Relaxed surfaces of CuZr (P4/nmm)

Miller indices refer to the conventional cell with roughly a = 3.3 Å, c = 6.4 Å. A slab's termination, or an adsorbate's site, needn't be the most stable one. Unless it was free, the lattice is the bulk crystal's, which may come from another functional.

A (001) slab (4 Cu and 4 Zr atoms), relaxed in r2SCAN:
8
Lattice="3.2955 0 0 0 3.2955 0 0 0 26.542" pbc="T T F"
Cu 2.472 2.472 7.551
Zr 0.824 0.824 9.027
Zr 2.472 2.472 11.109
Cu 0.824 0.824 12.673
Cu 2.472 2.472 13.869
Zr 0.824 0.824 15.433
Zr 2.472 2.472 17.515
Cu 0.824 0.824 18.991

A (110) slab (14 Cu and 14 Zr atoms), relaxed in r2SCAN:
28
Lattice="4.6605 0 0 0 6.3796 0 0 0 28.9816" pbc="T T F"
Cu 0 0.649 7.587
Zr 2.33 2.093 7.574
Zr 0 4.287 7.574
Cu 2.33 5.731 7.587
Zr 0 2.178 9.809
Zr 2.33 4.202 9.809
Cu 2.33 0.626 9.854
Cu 0 5.753 9.854
Cu 0 0.607 12.15
Zr 2.33 2.169 12.17
Zr 0 4.21 12.17
Cu 2.33 5.772 12.15
Cu 2.33 0.608 14.491
Zr 0 2.153 14.491
Zr 2.33 4.227 14.491
Cu 0 5.771 14.491
Cu 0 0.607 16.831
Zr 2.33 2.169 16.812
Zr 0 4.21 16.812
Cu 2.33 5.772 16.831
Cu 2.33 0.626 19.128
Cu 0 5.753 19.128
Zr 0 2.178 19.173
Zr 2.33 4.202 19.173
Cu 0 0.649 21.395
Zr 2.33 2.093 21.407
Zr 0 4.287 21.407
Cu 2.33 5.731 21.395

A (102) slab (14 Cu and 14 Zr atoms), relaxed in r2SCAN:
28
Lattice="3.2955 0 0 0 9.1728 0 0 0 29.0802" pbc="T T F"
Cu 0.824 6.361 7.637
Zr 2.472 8.85 7.615
Zr 0.824 2.307 7.786
Cu 2.472 4.5 7.947
Cu 0.824 4.238 9.832
Zr 2.472 6.583 9.786
Cu 2.472 2.252 10.03
Zr 0.824 0.019 10.176
Cu 0.824 1.926 12.118
Zr 2.472 4.172 12.084
Zr 0.824 6.782 12.408
Cu 2.472 9.048 12.413
Zr 2.472 1.8 14.384
Cu 0.824 8.705 14.418
Zr 0.824 4.407 14.696
Cu 2.472 6.675 14.663
Cu 0.824 6.332 16.667
Zr 2.472 8.598 16.672
Zr 0.824 2.035 16.996
Cu 2.472 4.281 16.962
Zr 2.472 6.188 18.905
Cu 0.824 3.955 19.05
Cu 2.472 1.969 19.248
Zr 0.824 8.797 19.294
Cu 0.824 1.707 21.133
Zr 2.472 3.9 21.295
Cu 2.472 9.019 21.443
Zr 0.824 6.529 21.465

A (101) slab (10 Cu and 10 Zr atoms), relaxed in r2SCAN with the first 7 atoms held:
20
Lattice="3.2955 0 0 0 7.1805 0 0 0 28.8895" pbc="T T F"
Cu 2.472 2.48 12.606
Zr 0.824 0.342 13.356
Zr 2.472 4.944 13.878
Cu 0.824 2.806 14.628
Cu 2.472 0.968 15.534
Zr 0.824 6.01 16.284
Zr 2.472 3.431 16.806
Zr 0.824 3.403 7.596
Zr 2.472 0.827 8.049
Cu 0.824 5.82 8.833
Cu 2.472 3.988 9.694
Zr 0.824 1.87 10.448
Zr 2.472 6.485 10.949
Cu 0.824 4.34 11.694
Cu 0.824 1.352 17.665
Cu 2.472 6.712 18.383
Zr 0.824 4.475 19.155
Zr 2.472 2.001 19.863
Cu 0.824 7.05 20.231
Cu 2.472 5.409 21.05
